Relaxed structures: Pm-3m RuAl(110) on Pm-3m TiRe(110)

1 cell of RuAl(110) on 1 of TiRe(110), with [001] along [001]; the film is strained by +4.0% and +4.0% in the plane and −2.7% along its normal. The learned potential PET-MAD placed the film on the substrate, for up to three pairs of terminations. DFT then relaxed up to 6 Å on each side of the interface, with the rest of the substrate held and the rest of the film rigid, and the same atoms of each slab alone.

The interface (6 Al, 6 Re, 6 Ru and 6 Ti atoms), relaxed in r2SCAN+rVV10:
24
Lattice="3.0969 0 0 0 4.3797 0 0 0 38.4" pbc="T T F"
Ti 0.002 2.188 7.561
Re 1.549 4.374 7.64
Re 1.55 2.188 9.696
Ti 0.002 4.378 9.757
Ti 3.096 2.19 11.906
Re 1.549 4.379 11.916
Ti 0 0 14.098
Re 1.548 2.19 14.087
Re 1.549 0 16.296
Ti 0 2.191 16.273
Ti 0.001 0.002 18.396
Re 1.549 2.191 18.536
Ru 0.001 2.194 20.608
Al 1.549 0.004 20.771
Ru 0.001 0.005 22.753
Al 1.549 2.195 22.777
Al 1.549 0.005 24.815
Ru 0.001 2.195 24.814
Ru 0 0.006 26.877
Al 1.549 2.194 26.856
Al 1.549 0.002 28.919
Ru 0.002 2.193 28.883
Ru 0.003 0.005 30.908
Al 1.551 2.193 30.889

The strained slab of Pm-3m RuAl(110) alone (6 Al and 6 Ru atoms), relaxed in r2SCAN+rVV10:
12
Lattice="3.0969 0 0 0 4.3797 0 0 0 24" pbc="T T F"
Al 1.546 0.009 6.933
Ru 3.094 2.199 6.891
Al 1.546 2.197 8.899
Ru 3.094 0.007 8.957
Al 1.545 0.009 10.987
Ru 3.094 2.199 10.959
Ru 3.093 0.011 13.028
Al 1.546 2.199 13.008
Ru 3.095 2.198 15.034
Al 1.546 0.007 15.071
Al 1.547 2.198 17.041
Ru 3.096 0.01 17.059
